Relaxed structures from a DFT study of the etch step (*Si)2(*SiH)SiH + HCl(g) → (*Si)2SiHCl + *SiH2 (HCl breaking the Si-Si dimer bond; doped with P; P in place of a subsurface Si, two bonds from the site) on Si(100)-(2×1), with one H on each dimer atom

They can include metastable forms, forms that only their symmetry keeps from distorting, and reference structures, such as a clean host or a free molecule. Many lattices were held, and may come from another functional. Learned potentials proposed many of the starting structures, and made any amorphous part.

A slab (24 H, 1 P and 55 Si atoms, net moment 1 μB), relaxed in r2SCAN+rVV10 with the first 32 atoms held:
80
Lattice="10.8715 0 0 0 10.8715 0 0 0 22.5" pbc="T T F"
H 0.806 0.806 6.005
H 6.239 0.804 6
H 1.912 1.912 6.005
H 7.35 1.914 6
H 3.524 3.524 6.005
H 8.957 3.522 6
H 4.63 4.63 6.005
H 10.068 4.632 6
H 0.804 6.239 6
H 6.242 6.242 6.005
H 7.348 7.348 6.005
H 1.914 7.35 6
H 3.522 8.957 6
H 8.959 8.959 6.005
H 4.632 10.068 6
H 10.066 10.066 6.005
Si 0 0 6.928
Si 5.436 0 6.928
Si 2.718 2.718 6.928
Si 8.154 2.718 6.928
Si 0 5.436 6.928
Si 5.436 5.436 6.928
Si 2.718 8.154 6.928
Si 8.154 8.154 6.928
Si 4.077 1.359 8.287
Si 9.513 1.359 8.287
Si 1.359 4.077 8.287
Si 6.795 4.077 8.287
Si 4.077 6.795 8.287
Si 9.513 6.795 8.287
Si 1.359 9.513 8.287
Si 6.795 9.513 8.287
Si 8.134 0.018 9.633
Si 5.471 2.693 9.64
Si 10.853 2.738 9.633
Si 8.178 5.401 9.64
Si 2.693 5.471 9.64
Si 0.018 8.133 9.633
Si 5.4 8.178 9.64
Si 2.738 10.853 9.633
Si 1.361 1.361 10.899
Si 4.068 4.068 10.895
Si 6.803 6.803 10.895
Si 9.511 9.51 10.899
Si 6.797 1.349 11.058
Si 9.523 4.074 11.058
Si 1.349 6.798 11.058
Si 4.074 9.523 11.058
P 5.436 5.436 12.138
Si 0 0 12.205
Si 2.716 2.716 12.216
Si 8.155 8.155 12.217
Si 8.159 2.712 12.428
Si 2.712 8.16 12.429
Si 5.436 0 12.456
Si 0 5.436 12.456
Si 6.697 4.174 13.598
Si 4.175 6.697 13.598
Si 9.589 1.283 13.694
Si 3.996 1.426 13.691
Si 1.425 3.996 13.69
Si 9.446 6.875 13.691
Si 6.875 9.446 13.691
Si 1.282 9.589 13.695
Si 4.93 3.241 14.839
Si 3.241 4.931 14.839
Si 7.631 5.941 14.84
Si 5.942 7.631 14.84
Si 2.207 0.507 14.907
Si 0.506 2.207 14.906
Si 10.364 8.665 14.907
Si 8.664 10.366 14.907
H 5.413 2.932 16.218
H 2.933 5.412 16.218
H 7.939 5.459 16.218
H 5.46 7.94 16.218
H 2.59 0.132 16.3
H 0.131 2.59 16.3
H 10.739 8.283 16.3
H 8.281 10.743 16.3

A slab (1 Cl, 25 H, 1 P and 55 Si atoms, net moment 1 μB), relaxed in r2SCAN+rVV10 with the first 32 atoms held:
82
Lattice="10.8715 0 0 0 10.8715 0 0 0 25" pbc="T T F"
H 0.806 0.806 6.005
H 6.239 0.804 6
H 1.912 1.912 6.005
H 7.35 1.914 6
H 3.524 3.524 6.005
H 8.957 3.522 6
H 4.63 4.63 6.005
H 10.068 4.632 6
H 0.804 6.239 6
H 6.242 6.242 6.005
H 7.348 7.348 6.005
H 1.914 7.35 6
H 3.522 8.957 6
H 8.959 8.959 6.005
H 4.632 10.068 6
H 10.066 10.066 6.005
Si 0 0 6.928
Si 5.436 0 6.928
Si 2.718 2.718 6.928
Si 8.154 2.718 6.928
Si 0 5.436 6.928
Si 5.436 5.436 6.928
Si 2.718 8.154 6.928
Si 8.154 8.154 6.928
Si 4.077 1.359 8.287
Si 9.513 1.359 8.287
Si 1.359 4.077 8.287
Si 6.795 4.077 8.287
Si 4.077 6.795 8.287
Si 9.513 6.795 8.287
Si 1.359 9.513 8.287
Si 6.795 9.513 8.287
Si 8.133 0.018 9.634
Si 5.47 2.693 9.641
Si 10.854 2.738 9.634
Si 8.179 5.401 9.64
Si 2.693 5.471 9.641
Si 0.018 8.133 9.634
Si 5.401 8.179 9.64
Si 2.738 10.854 9.634
Si 1.361 1.362 10.901
Si 4.067 4.068 10.898
Si 6.807 6.807 10.894
Si 9.509 9.509 10.899
Si 6.796 1.348 11.059
Si 9.525 4.075 11.059
Si 1.347 6.795 11.06
Si 4.075 9.525 11.058
P 5.438 5.44 12.131
Si 10.87 -0.001 12.203
Si 2.713 2.719 12.225
Si 8.155 8.156 12.219
Si 8.163 2.71 12.426
Si 2.711 8.161 12.425
Si 5.435 0 12.461
Si 0 5.435 12.463
Si 6.705 4.182 13.587
Si 4.176 6.7 13.59
Si 9.592 1.282 13.694
Si 3.989 1.42 13.698
Si 1.421 3.995 13.704
Si 9.446 6.877 13.695
Si 6.876 9.447 13.695
Si 1.282 9.591 13.692
Si 4.929 3.252 14.813
Si 3.24 4.943 14.838
Si 7.629 5.944 14.841
Si 5.937 7.631 14.84
Si 2.201 0.501 14.919
Si 0.502 2.203 14.921
Si 10.368 8.667 14.909
Si 8.666 10.367 14.909
H 5.43 2.951 16.196
H 2.953 5.435 16.216
H 7.932 5.454 16.218
H 5.45 7.935 16.217
H 2.587 0.101 16.303
H 0.104 2.583 16.307
H 10.746 8.285 16.302
H 8.284 10.744 16.301
H 4.004 2.876 17.529
Cl 2.913 2.788 18.202

A slab (1 Cl, 25 H, 1 P and 55 Si atoms, net moment 1 μB), relaxed in r2SCAN+rVV10 with the first 32 atoms held:
82
Lattice="10.8715 0 0 0 10.8715 0 0 0 25" pbc="T T F"
H 0.806 0.806 6.005
H 6.239 0.804 6
H 1.912 1.912 6.005
H 7.35 1.914 6
H 3.524 3.524 6.005
H 8.957 3.522 6
H 4.63 4.63 6.005
H 10.068 4.632 6
H 0.804 6.239 6
H 6.242 6.242 6.005
H 7.348 7.348 6.005
H 1.914 7.35 6
H 3.522 8.957 6
H 8.959 8.959 6.005
H 4.632 10.068 6
H 10.066 10.066 6.005
Si 0 0 6.928
Si 5.436 0 6.928
Si 2.718 2.718 6.928
Si 8.154 2.718 6.928
Si 0 5.436 6.928
Si 5.436 5.436 6.928
Si 2.718 8.154 6.928
Si 8.154 8.154 6.928
Si 4.077 1.359 8.287
Si 9.513 1.359 8.287
Si 1.359 4.077 8.287
Si 6.795 4.077 8.287
Si 4.077 6.795 8.287
Si 9.513 6.795 8.287
Si 1.359 9.513 8.287
Si 6.795 9.513 8.287
Si 2.731 0 9.632
Si 8.134 0.018 9.633
Si -0.001 2.732 9.632
Si 5.473 2.692 9.643
Si 8.162 5.405 9.639
Si 2.691 5.474 9.642
Si 0.017 8.134 9.635
Si 5.406 8.16 9.638
Si 1.389 1.39 10.942
Si 4.066 4.069 10.894
Si 6.778 6.776 10.938
Si 9.509 9.511 10.9
Si 9.526 4.075 11.015
Si 4.077 9.527 11.011
Si 6.802 1.346 11.063
Si 1.346 6.8 11.066
Si 0.004 0.01 12.202
P 5.397 5.395 12.208
Si 8.149 8.148 12.217
Si 2.762 2.755 12.279
Si 8.193 2.723 12.396
Si 10.842 5.427 12.43
Si 2.719 8.199 12.394
Si 5.428 10.839 12.424
Si 6.747 4.151 13.611
Si 4.163 6.757 13.609
Si 9.592 1.29 13.688
Si 4.024 1.383 13.692
Si 1.385 4.006 13.699
Si 9.441 6.872 13.69
Si 6.871 9.441 13.686
Si 1.284 9.598 13.685
Si 2.212 0.501 14.914
Si 0.504 2.2 14.925
Si 5.537 2.647 14.943
Si 2.549 5.642 14.897
Si 7.635 5.941 14.858
Si 5.948 7.636 14.863
Si 10.363 8.671 14.893
Si 8.663 10.369 14.894
H 1.568 6.744 15.115
H 6.613 1.722 15.411
H 4.946 3.282 16.143
H 7.953 5.469 16.237
H 5.475 7.954 16.241
H 2.588 0.115 16.305
H 0.124 2.578 16.317
H 10.728 8.302 16.292
H 8.29 10.735 16.291
Cl 3.149 5.157 16.819

A slab (1 Cl, 25 H, 1 P and 55 Si atoms, net moment 1 μB), relaxed in r2SCAN+rVV10 with the first 32 atoms held:
82
Lattice="10.8715 0 0 0 10.8715 0 0 0 25" pbc="T T F"
H 0.806 0.806 6.005
H 6.239 0.804 6
H 1.912 1.912 6.005
H 7.35 1.914 6
H 3.524 3.524 6.005
H 8.957 3.522 6
H 4.63 4.63 6.005
H 10.068 4.632 6
H 0.804 6.239 6
H 6.242 6.242 6.005
H 7.348 7.348 6.005
H 1.914 7.35 6
H 3.522 8.957 6
H 8.959 8.959 6.005
H 4.632 10.068 6
H 10.066 10.066 6.005
Si 0 0 6.928
Si 5.436 0 6.928
Si 2.718 2.718 6.928
Si 8.154 2.718 6.928
Si 0 5.436 6.928
Si 5.436 5.436 6.928
Si 2.718 8.154 6.928
Si 8.154 8.154 6.928
Si 4.077 1.359 8.287
Si 9.513 1.359 8.287
Si 1.359 4.077 8.287
Si 6.795 4.077 8.287
Si 4.077 6.795 8.287
Si 9.513 6.795 8.287
Si 1.359 9.513 8.287
Si 6.795 9.513 8.287
Si 8.133 0.019 9.634
Si 5.471 2.694 9.641
Si 10.853 2.738 9.633
Si 8.178 5.401 9.64
Si 2.693 5.471 9.641
Si 0.019 8.133 9.634
Si 5.4 8.178 9.64
Si 2.738 10.853 9.633
Si 1.36 1.36 10.898
Si 4.069 4.069 10.898
Si 6.804 6.805 10.896
Si 9.511 9.511 10.899
Si 6.797 1.349 11.06
Si 9.523 4.075 11.06
Si 1.349 6.797 11.061
Si 4.074 9.523 11.06
P 5.435 5.44 12.141
Si 0 0 12.207
Si 2.714 2.716 12.216
Si 8.156 8.156 12.218
Si 8.16 2.713 12.43
Si 2.713 8.16 12.431
Si 10.87 5.436 12.46
Si 5.438 10.869 12.46
Si 6.702 4.182 13.599
Si 4.178 6.701 13.605
Si 9.588 1.282 13.697
Si 3.989 1.417 13.689
Si 1.422 3.993 13.691
Si 9.445 6.876 13.693
Si 6.877 9.443 13.695
Si 1.281 9.588 13.698
Si 4.922 3.244 14.817
Si 3.232 4.936 14.838
Si 7.634 5.944 14.849
Si 2.202 0.505 14.914
Si 0.503 2.207 14.912
Si 5.942 7.634 14.853
Si 10.365 8.663 14.912
Si 8.665 10.364 14.911
H 5.406 2.922 16.201
H 2.921 5.406 16.219
H 7.956 5.452 16.219
H 5.458 7.956 16.224
H 2.591 0.13 16.305
H 0.128 2.592 16.304
H 10.742 8.28 16.304
H 8.282 10.741 16.303
H 5.345 4.344 17.534
Cl 5.422 5.362 18.315

A slab (1 Cl, 25 H, 1 P and 55 Si atoms, net moment 1 μB), relaxed in r2SCAN+rVV10 with the first 32 atoms held:
82
Lattice="10.8715 0 0 0 10.8715 0 0 0 25" pbc="T T F"
H 0.806 0.806 6.005
H 6.239 0.804 6
H 1.912 1.912 6.005
H 7.35 1.914 6
H 3.524 3.524 6.005
H 8.957 3.522 6
H 4.63 4.63 6.005
H 10.068 4.632 6
H 0.804 6.239 6
H 6.242 6.242 6.005
H 7.348 7.348 6.005
H 1.914 7.35 6
H 3.522 8.957 6
H 8.959 8.959 6.005
H 4.632 10.068 6
H 10.066 10.066 6.005
Si 0 0 6.928
Si 5.436 0 6.928
Si 2.718 2.718 6.928
Si 8.154 2.718 6.928
Si 0 5.436 6.928
Si 5.436 5.436 6.928
Si 2.718 8.154 6.928
Si 8.154 8.154 6.928
Si 4.077 1.359 8.287
Si 9.513 1.359 8.287
Si 1.359 4.077 8.287
Si 6.795 4.077 8.287
Si 4.077 6.795 8.287
Si 9.513 6.795 8.287
Si 1.359 9.513 8.287
Si 6.795 9.513 8.287
Si 8.133 0.019 9.634
Si 5.471 2.694 9.641
Si 10.852 2.739 9.633
Si 8.177 5.401 9.64
Si 2.693 5.472 9.64
Si 0.019 8.133 9.633
Si 5.401 8.179 9.64
Si 2.738 10.853 9.633
Si 1.36 1.36 10.898
Si 4.069 4.07 10.897
Si 6.804 6.804 10.896
Si 9.51 9.51 10.899
Si 6.797 1.349 11.06
Si 9.522 4.075 11.059
Si 1.348 6.798 11.06
Si 4.075 9.524 11.06
P 5.435 5.44 12.14
Si 0 -0.001 12.205
Si 2.716 2.716 12.215
Si 8.156 8.155 12.218
Si 8.159 2.713 12.429
Si 2.713 8.16 12.429
Si 10.87 5.437 12.458
Si 5.439 10.87 12.46
Si 6.703 4.182 13.597
Si 4.178 6.703 13.602
Si 9.589 1.282 13.695
Si 3.991 1.419 13.689
Si 1.422 3.994 13.688
Si 9.446 6.877 13.693
Si 6.878 9.444 13.694
Si 1.282 9.589 13.695
Si 4.924 3.245 14.816
Si 3.232 4.938 14.835
Si 7.633 5.944 14.847
Si 2.204 0.506 14.911
Si 0.504 2.207 14.909
Si 5.941 7.635 14.851
Si 10.368 8.665 14.909
Si 8.667 10.366 14.909
H 5.409 2.923 16.2
H 2.922 5.408 16.215
H 7.952 5.453 16.218
H 5.457 7.953 16.225
H 2.59 0.128 16.303
H 0.126 2.592 16.301
H 10.748 8.283 16.301
H 8.284 10.744 16.303
H 5.285 4.364 17.496
Cl 5.377 5.329 18.339

A slab (1 Cl, 25 H, 1 P and 55 Si atoms, net moment 1 μB), relaxed in r2SCAN+rVV10 with the first 32 atoms held:
82
Lattice="10.8715 0 0 0 10.8715 0 0 0 25" pbc="T T F"
H 0.806 0.806 6.006
H 6.239 0.804 6
H 1.912 1.912 6.006
H 7.35 1.914 6
H 3.524 3.524 6.006
H 8.957 3.522 6
H 4.63 4.63 6.006
H 10.068 4.632 6
H 0.804 6.239 6
H 6.242 6.242 6.006
H 7.348 7.348 6.006
H 1.914 7.35 6
H 3.522 8.957 6
H 8.959 8.959 6.006
H 4.632 10.068 6
H 10.066 10.066 6.006
Si 0 0 6.928
Si 5.436 0 6.928
Si 2.718 2.718 6.928
Si 8.154 2.718 6.928
Si 0 5.436 6.928
Si 5.436 5.436 6.928
Si 2.718 8.154 6.928
Si 8.154 8.154 6.928
Si 4.077 1.359 8.287
Si 9.513 1.359 8.287
Si 1.359 4.077 8.287
Si 6.795 4.077 8.287
Si 4.077 6.795 8.287
Si 9.513 6.795 8.287
Si 1.359 9.513 8.287
Si 6.795 9.513 8.287
Si 2.731 0 9.635
Si 8.136 0.017 9.634
Si 0 2.732 9.634
Si 5.472 2.693 9.644
Si 8.161 5.406 9.64
Si 2.692 5.473 9.643
Si 0.018 8.134 9.636
Si 5.406 8.162 9.639
Si 1.389 1.391 10.947
Si 4.066 4.069 10.899
Si 6.776 6.777 10.939
Si 9.511 9.512 10.903
Si 9.525 4.073 11.015
Si 4.077 9.525 11.016
Si 6.802 1.345 11.064
Si 1.348 6.801 11.067
Si 0.005 0.008 12.21
P 5.396 5.395 12.214
Si 8.151 8.147 12.219
Si 2.761 2.755 12.288
Si 8.192 2.721 12.399
Si 10.843 5.424 12.431
Si 2.722 8.194 12.403
Si 5.429 10.84 12.429
Si 6.747 4.149 13.613
Si 4.164 6.753 13.625
Si 9.59 1.288 13.694
Si 4.024 1.382 13.699
Si 1.382 4.005 13.707
Si 9.444 6.871 13.691
Si 6.873 9.439 13.691
Si 1.286 9.594 13.694
Si 2.211 0.5 14.923
Si 0.5 2.198 14.932
Si 2.541 5.64 14.911
Si 7.64 5.937 14.858
Si 5.954 7.634 14.873
Si 10.361 8.669 14.899
Si 8.661 10.368 14.901
Si 5.517 2.668 14.952
H 1.562 6.748 15.109
H 6.58 1.76 15.478
H 4.893 3.344 16.113
H 7.955 5.463 16.238
H 2.587 0.118 16.315
H 0.12 2.577 16.324
H 5.483 7.95 16.251
H 10.726 8.302 16.298
H 8.285 10.735 16.298
Cl 3.092 5.165 16.851
